Relaxed surfaces of SnZn23Te24 (P-4m2)

Miller indices refer to the conventional cell with roughly a = 8.7 Å, c = 18.4 Å. A slab's termination, or an adsorbate's site, needn't be the most stable one. Unless it was free, the lattice is the bulk crystal's, which may come from another functional.

A (100) slab (2 Sn, 48 Te and 46 Zn atoms), relaxed in r2SCAN+rVV10 with the first 47 atoms held:
96
Lattice="8.652 0 0 0 18.3993 0 0 0 29.458" pbc="T T F"
Zn 0 0.017 11.466
Zn 4.326 0 11.466
Te 2.23 4.728 11.466
Te 6.422 4.728 11.466
Zn 0 6.15 11.466
Zn 4.326 6.303 11.466
Te 2.126 10.666 11.466
Te 6.526 10.666 11.466
Zn 4.326 12.096 11.466
Zn 0 12.233 11.466
Te 2.16 16.868 11.466
Te 6.492 16.868 11.466
Te 0 1.796 13.405
Te 4.326 1.532 13.632
Zn 2.236 3.162 13.584
Zn 6.416 3.162 13.584
Te 0 7.648 13.648
Te 4.326 13.671 13.562
Te 0 13.781 13.606
Zn 2.208 15.237 13.556
Zn 6.444 15.237 13.556
Te 4.326 7.733 13.666
Zn 2.135 9.2 13.657
Zn 6.517 9.2 13.657
Sn 0 0 15.792
Te 2.186 4.618 15.792
Te 6.466 4.618 15.792
Zn 0 6.109 15.792
Zn 4.326 6.167 15.792
Te 2.144 10.752 15.792
Te 6.508 10.752 15.792
Zn 4.326 12.249 15.792
Zn 0 12.29 15.792
Te 2.387 16.603 15.792
Te 6.265 16.603 15.792
Zn 4.326 18.382 15.792
Te 0 7.648 17.936
Te 4.326 7.733 17.918
Zn 2.135 9.2 17.927
Zn 6.517 9.2 17.927
Te 4.326 1.532 17.952
Zn 2.236 3.162 18
Zn 6.416 3.162 18
Te 4.326 13.671 18.022
Te 0 13.781 17.978
Zn 2.208 15.237 18.028
Zn 6.444 15.237 18.028
Sn 0 0.319 6.72
Te 2.168 4.458 7.018
Te 6.484 4.458 7.018
Te 2.164 10.66 6.996
Te 6.488 10.66 6.996
Te 2.165 16.759 7.038
Te 6.487 16.759 7.038
Zn 0 5.669 7.713
Zn 4.326 5.684 7.73
Zn 0 11.857 7.719
Zn 4.326 11.866 7.74
Zn 4.326 17.988 7.712
Zn 2.141 9.25 9.205
Zn 6.511 9.25 9.205
Zn 2.153 3.152 9.307
Zn 6.499 3.152 9.307
Te 0 7.691 9.316
Te 4.326 7.752 9.284
Zn 2.15 15.384 9.267
Zn 6.502 15.384 9.267
Te 0 1.589 9.364
Te 4.326 1.594 9.363
Te 0 13.838 9.367
Te 4.326 13.831 9.403
Te 0 1.77 18.273
Te 2.206 4.723 20.116
Te 6.446 4.723 20.116
Te 2.141 10.732 20.082
Te 6.511 10.732 20.082
Te 2.154 16.918 20.077
Te 6.498 16.918 20.077
Zn 4.326 0.05 20.177
Zn 0 6.195 20.178
Zn 4.326 6.313 20.199
Zn 4.326 12.216 20.234
Zn 0 12.293 20.187
Zn 0 0.084 20.32
Zn 2.152 2.679 21.713
Zn 6.5 2.679 21.713
Zn 2.144 8.763 21.741
Zn 6.508 8.763 21.741
Zn 2.17 14.893 21.685
Zn 6.482 14.893 21.685
Te 4.326 1.45 22.391
Te 0 7.526 22.448
Te 0 13.691 22.407
Te 4.326 13.676 22.416
Te 0 1.496 22.54
Te 4.326 7.61 22.478

A (001) slab (1 Sn, 24 Te and 23 Zn atoms), relaxed in r2SCAN+rVV10:
48
Lattice="8.652 0 0 0 8.652 0 0 0 32.6793" pbc="T T F"
Te 4.06 2.124 8.477
Zn 6.498 2.132 8.487
Zn 2.154 6.52 8.487
Te 4.592 6.528 8.477
Te 0.279 2.156 8.647
Te 8.373 6.496 8.647
Zn 4.326 4.326 9.986
Zn 4.326 0 10.115
Zn 0 0 10.226
Zn 0 4.326 10.21
Te 6.402 4.296 11.62
Te 2.25 4.356 11.62
Te 6.452 0.021 11.717
Te 2.2 8.631 11.717
Zn 2.249 2.206 13.15
Zn 6.408 2.198 13.205
Zn 6.403 6.446 13.15
Zn 2.244 6.454 13.205
Te 0.015 2.381 14.531
Te 8.637 6.271 14.531
Te 4.313 2.155 14.82
Te 4.339 6.497 14.82
Sn 0 0 16.34
Zn 0 4.326 16.301
Zn 4.326 4.326 16.34
Zn 4.326 0 16.378
Te 2.155 4.339 17.859
Te 6.497 4.313 17.859
Te 6.271 0.015 18.149
Te 2.381 8.637 18.149
Zn 2.198 2.244 19.474
Zn 6.446 2.249 19.529
Zn 2.206 6.403 19.529
Zn 6.454 6.408 19.474
Te 0.021 2.2 20.962
Te 8.631 6.452 20.962
Te 4.296 2.25 21.059
Te 4.356 6.402 21.059
Zn 0 0 22.453
Zn 4.326 0 22.469
Zn 0 4.326 22.564
Zn 4.326 4.326 22.693
Te 6.496 0.279 24.032
Te 2.156 8.373 24.032
Zn 2.132 2.154 24.192
Te 6.528 4.06 24.202
Te 2.124 4.592 24.202
Zn 6.52 6.498 24.192

A (100) slab (2 Sn, 48 Te and 46 Zn atoms), relaxed in r2SCAN+rVV10 with the first 48 atoms held:
96
Lattice="8.652 0 0 0 18.3993 0 0 0 29.6454" pbc="T T F"
Sn 0 0 11.466
Te 2.186 4.618 11.466
Te 6.466 4.618 11.466
Zn 0 6.109 11.466
Zn 4.326 6.167 11.466
Te 2.144 10.752 11.466
Te 6.508 10.752 11.466
Zn 4.326 12.249 11.466
Zn 0 12.29 11.466
Te 2.387 16.603 11.466
Te 6.265 16.603 11.466
Zn 4.326 18.382 11.466
Te 4.326 1.532 13.626
Te 0 7.648 13.61
Te 4.326 7.733 13.592
Zn 2.135 9.2 13.601
Zn 6.517 9.2 13.601
Zn 2.236 3.162 13.674
Zn 6.416 3.162 13.674
Te 4.326 13.671 13.696
Te 0 13.781 13.652
Zn 2.208 15.237 13.702
Zn 6.444 15.237 13.702
Te 0 1.796 13.853
Zn 0 0.017 15.792
Zn 4.326 0 15.792
Te 2.23 4.728 15.792
Te 6.422 4.728 15.792
Zn 0 6.15 15.792
Zn 4.326 6.303 15.792
Te 2.126 10.666 15.792
Te 6.526 10.666 15.792
Zn 4.326 12.096 15.792
Zn 0 12.233 15.792
Te 2.16 16.868 15.792
Te 6.492 16.868 15.792
Te 0 1.796 17.731
Zn 2.236 3.162 17.91
Zn 6.416 3.162 17.91
Te 4.326 13.671 17.888
Te 0 13.781 17.932
Zn 2.208 15.237 17.882
Zn 6.444 15.237 17.882
Te 4.326 1.532 17.958
Te 0 7.648 17.974
Te 4.326 7.733 17.992
Zn 2.135 9.2 17.983
Zn 6.517 9.2 17.983
Te 2.205 4.621 6.952
Te 6.447 4.621 6.952
Te 2.131 10.519 6.955
Te 6.521 10.519 6.955
Te 2.179 16.733 7.014
Te 6.473 16.733 7.014
Zn 4.326 11.676 7.64
Zn 0 17.961 7.647
Zn 0 5.747 7.683
Zn 4.326 5.867 7.677
Zn 0 11.776 7.693
Zn 4.326 17.966 7.744
Te 0 1.785 8.916
Zn 2.209 3.212 9.176
Zn 6.443 3.212 9.176
Zn 2.208 15.261 9.174
Zn 6.444 15.261 9.174
Zn 2.138 9.262 9.26
Zn 6.514 9.262 9.26
Te 4.326 13.68 9.255
Te 0 13.796 9.306
Te 4.326 1.591 9.351
Te 0 7.703 9.374
Te 4.326 7.775 9.39
Te 2.238 16.871 19.989
Te 6.414 16.871 19.989
Te 2.174 4.635 20.083
Te 6.478 4.635 20.083
Te 2.148 10.774 20.094
Te 6.504 10.774 20.094
Zn 4.326 0.137 20.227
Zn 0 6.149 20.178
Zn 4.326 6.188 20.174
Zn 0 12.324 20.178
Zn 4.326 12.281 20.175
Sn 0 0.398 20.445
Zn 2.149 8.746 21.703
Zn 6.503 8.746 21.703
Zn 2.172 14.903 21.663
Zn 6.48 14.903 21.663
Zn 2.11 2.886 22.033
Zn 6.542 2.886 22.033
Te 4.326 1.521 22.435
Te 0 7.523 22.421
Te 4.326 7.558 22.417
Te 0 13.727 22.398
Te 4.326 13.687 22.39
Te 0 2.318 23.352

A (113) slab (3 Sn, 72 Te and 69 Zn atoms), relaxed in r2SCAN+rVV10 with the first 48 atoms held:
144
Lattice="12.2358 0 0 6.1179 25.9883 0 0 0 25.5328" pbc="T T F"
Zn 6.138 0.045 11.471
Te 1.688 1.922 11.525
Zn 6.118 21.591 11.478
Te 7.6 23.752 11.541
Te 7.649 2.219 11.6
Zn 6.118 4.385 11.598
Sn 12.236 4.385 11.598
Te 7.649 6.551 11.596
Zn 12.216 8.843 11.607
Te 7.663 10.884 11.623
Zn 6.118 13.031 11.581
Te 7.634 15.191 11.594
Te 13.791 15.28 11.627
Zn 6.118 17.351 11.627
Zn 12.236 17.408 11.569
Te 7.674 19.479 11.569
Te 13.752 19.568 11.602
Zn 12.236 21.728 11.615
Te 13.781 23.875 11.573
Zn 18.333 25.915 11.589
Te 1.688 6.849 11.671
Zn 6.138 8.725 11.725
Te 13.718 11.007 11.655
Zn 12.236 13.168 11.718
Te 10.548 25.974 13.466
Te 16.872 21.659 13.639
Te 4.602 13.05 13.741
Te 10.68 17.356 13.698
Zn 9.177 19.527 13.74
Zn 9.093 23.8 13.71
Zn 15.378 23.828 13.682
Te 10.704 0.062 13.764
Zn 3.059 2.213 13.751
Zn 9.177 2.237 13.776
Te 4.587 4.388 13.764
Zn 3.142 6.61 13.846
Zn 9.093 6.638 13.817
Te 10.69 8.747 13.765
Zn 3.059 10.9 13.776
Zn 9.177 10.911 13.787
Te 10.68 13.082 13.829
Zn 9.137 15.219 13.764
Zn 15.335 15.219 13.764
Te 4.602 17.389 13.786
Zn 15.295 19.538 13.751
Te 10.69 21.692 13.762
Te 4.636 8.78 13.888
Te 10.548 4.464 14.061
Sn 5.725 8.845 6.881
Te 1.639 2.213 7.098
Te 7.686 2.193 7.052
Te 7.624 6.617 7.102
Te 7.764 15.246 7.142
Te 13.887 15.178 7.146
Te 7.767 19.544 7.118
Te 13.87 19.506 7.111
Te 13.923 23.805 7.065
Te 7.742 23.882 7.11
Te 1.701 6.575 7.179
Te 7.785 10.925 7.155
Te 13.895 10.884 7.185
Zn 12.681 25.963 7.701
Zn 0.418 0.059 7.843
Zn 6.505 4.38 7.79
Zn 12.673 4.396 7.766
Zn 6.556 13.084 7.839
Zn 12.674 17.343 7.834
Zn 6.548 21.707 7.81
Zn 12.673 21.677 7.83
Zn 12.688 8.719 7.877
Zn 12.666 13.039 7.917
Zn 6.547 17.399 7.872
Te 10.455 4.426 9.061
Zn 3.088 2.176 9.28
Zn 9.048 2.199 9.306
Zn 9.014 6.645 9.313
Zn 9.149 19.529 9.35
Zn 9.119 23.85 9.347
Zn 15.24 23.864 9.339
Te 10.707 25.984 9.34
Zn 3.071 6.636 9.416
Zn 9.117 10.877 9.405
Zn 9.131 15.2 9.383
Zn 15.251 15.209 9.39
Zn 15.212 19.52 9.367
Te 16.756 21.68 9.403
Te 10.638 0.058 9.462
Te 4.536 4.395 9.487
Te 10.66 8.723 9.476
Zn 2.984 10.879 9.457
Te 4.547 13.045 9.472
Te 4.543 17.379 9.5
Te 10.672 17.363 9.454
Te 10.678 21.699 9.473
Te 4.607 8.783 9.574
Te 10.672 13.051 9.554
Te 13.81 23.777 15.803
Te 1.503 2.222 15.877
Te 7.548 2.203 15.889
Te 13.727 6.556 15.922
Te 7.622 10.915 15.929
Te 13.712 10.892 15.896
Te 7.596 15.233 15.899
Te 13.728 15.225 15.866
Zn 12.161 17.377 15.92
Te 13.702 19.545 15.858
Te 7.622 19.562 15.864
Zn 6.08 21.726 15.892
Te 7.621 23.897 15.873
Zn 12.201 0.062 15.97
Zn 5.986 4.378 16.035
Te 7.537 6.565 15.955
Zn 12.179 8.72 15.986
Zn 6.058 13.064 15.981
Zn 12.193 13.069 16.026
Zn 6.079 17.407 16.009
Zn 12.144 21.702 15.994
Zn 12.211 4.381 16.15
Zn 6.08 8.768 16.13
Sn 11.793 25.899 16.206
Zn 9.581 2.216 17.522
Zn 9.588 6.538 17.542
Zn 3.467 10.885 17.541
Zn 9.637 10.92 17.546
Zn 15.722 15.231 17.505
Zn 9.617 15.25 17.512
Zn 15.717 19.544 17.474
Zn 9.629 19.63 17.502
Zn 15.782 23.873 17.48
Zn 3.485 6.542 17.58
Zn 9.353 24.021 17.848
Zn 3.21 2.134 17.87
Te 10.823 0.062 18.211
Te 10.811 8.717 18.226
Te 4.686 13.06 18.219
Te 4.688 17.395 18.234
Te 10.827 17.434 18.183
Te 16.972 21.694 18.153
Te 10.777 21.833 18.22
Te 4.618 4.322 18.262
Te 10.763 4.371 18.343
Te 4.653 8.73 18.325
Te 10.831 13.093 18.269
Te 3.69 0.085 19.274

A (201) slab (3 Sn, 72 Te and 69 Zn atoms), relaxed in r2SCAN+rVV10 with the first 48 atoms held:
144
Lattice="8.652 0 0 0 37.8021 0 0 0 26.0684" pbc="T T F"
Te 0 18.225 11.351
Te 2.144 8.486 11.514
Te 6.508 8.486 11.514
Te 4.326 17.916 11.512
Te 2.126 27.304 11.494
Te 6.526 27.304 11.494
Te 4.326 36.818 11.507
Zn 2.236 19.514 11.839
Zn 6.416 19.514 11.839
Zn 4.326 28.696 11.822
Te 0 37.024 11.788
Zn 2.236 0.593 11.926
Zn 6.416 0.593 11.926
Zn 4.326 9.943 11.856
Zn 0 9.984 11.866
Zn 0 28.829 11.853
Te 0 4.974 12.891
Te 4.326 5.061 12.892
Te 2.387 14.182 12.853
Te 6.265 14.182 12.853
Te 0 23.866 12.927
Te 2.16 33.341 12.914
Te 6.492 33.341 12.914
Te 4.326 23.945 12.965
Zn 2.135 6.487 13.236
Zn 6.517 6.487 13.236
Sn 0 15.931 13.264
Zn 4.326 15.914 13.26
Zn 2.135 25.375 13.292
Zn 6.517 25.375 13.292
Zn 0 34.849 13.268
Zn 4.326 34.832 13.264
Te 4.326 29.749 14.222
Te 2.23 1.633 14.346
Te 6.422 1.633 14.346
Te 0 10.935 14.335
Te 2.186 20.427 14.321
Te 6.466 20.427 14.321
Te 0 29.846 14.29
Te 4.326 10.817 14.353
Zn 2.208 31.275 14.575
Zn 6.444 31.275 14.575
Zn 0 3.017 14.672
Zn 4.326 3.165 14.707
Zn 2.208 12.341 14.717
Zn 6.444 12.341 14.717
Zn 0 21.878 14.662
Zn 4.326 21.934 14.676
Te 2.131 9.294 7.167
Te 6.521 9.294 7.167
Te 0 18.902 7.172
Te 2.15 28.296 7.209
Te 6.502 28.296 7.209
Te 0 37.691 7.226
Te 4.326 37.689 7.211
Te 4.326 18.856 7.25
Zn 4.326 10.236 8.073
Zn 2.185 0.882 8.213
Zn 6.467 0.882 8.213
Zn 0 10.317 8.156
Zn 2.158 19.86 8.178
Zn 6.494 19.86 8.178
Zn 4.326 29.24 8.157
Zn 0 29.279 8.178
Te 2.428 34.015 8.386
Te 6.224 34.015 8.386
Te 0 24.822 8.518
Te 4.326 24.875 8.527
Te 0 5.912 8.561
Te 4.326 5.944 8.572
Te 2.153 15.42 8.578
Te 6.499 15.42 8.578
Zn 0 16.885 8.915
Zn 2.146 26.259 8.927
Zn 6.506 26.259 8.927
Zn 2.15 7.353 8.979
Zn 6.502 7.353 8.979
Zn 4.326 16.825 8.958
Zn 4.326 35.735 8.993
Sn 0 35.44 9.096
Te 4.326 11.884 10.081
Te 2.171 2.548 10.197
Te 6.481 2.548 10.197
Te 0 11.979 10.169
Zn 2.206 13.462 10.206
Zn 6.446 13.462 10.206
Te 2.195 21.533 10.194
Te 6.457 21.533 10.194
Te 0 30.903 10.221
Zn 0 4.086 10.319
Zn 4.326 4.109 10.321
Zn 0 23.017 10.318
Zn 4.326 23.098 10.34
Te 4.326 30.789 10.255
Zn 2.213 32.363 10.376
Zn 6.439 32.363 10.376
Te 2.141 7.511 15.714
Te 6.511 7.511 15.714
Te 4.326 17.05 15.723
Te 2.141 26.538 15.715
Te 6.511 26.538 15.715
Te 0 35.927 15.698
Te 4.326 35.941 15.685
Zn 0 9.026 16.14
Zn 2.152 37.436 16.07
Zn 6.5 37.436 16.07
Zn 4.326 8.934 16.166
Zn 2.225 18.611 16.247
Zn 6.427 18.611 16.247
Zn 0 28.037 16.191
Zn 4.326 27.978 16.171
Te 0 17.196 16.338
Zn 4.326 33.649 16.821
Zn 2.154 5.291 16.908
Zn 6.498 5.291 16.908
Zn 4.326 14.807 16.878
Zn 2.129 24.314 16.878
Zn 6.523 24.314 16.878
Zn 0 14.79 16.972
Te 2.085 32.442 17.063
Te 6.567 32.442 17.063
Te 2.174 13.421 17.221
Te 6.478 13.421 17.221
Te 0 22.916 17.214
Te 4.326 23.02 17.203
Te 0 3.926 17.265
Te 4.326 3.983 17.347
Sn 0 34.38 18.134
Zn 2.178 30.13 18.217
Zn 6.474 30.13 18.217
Zn 0 1.524 18.273
Zn 4.326 1.528 18.265
Zn 2.174 11.039 18.263
Zn 6.478 11.039 18.263
Zn 0 20.568 18.359
Zn 4.326 20.764 18.426
Te 2.155 0.216 18.673
Te 6.497 0.216 18.673
Te 4.326 9.722 18.701
Te 0 9.755 18.691
Te 0 28.832 18.702
Te 4.326 28.794 18.675
Te 2.225 19.392 18.804
Te 6.427 19.392 18.804
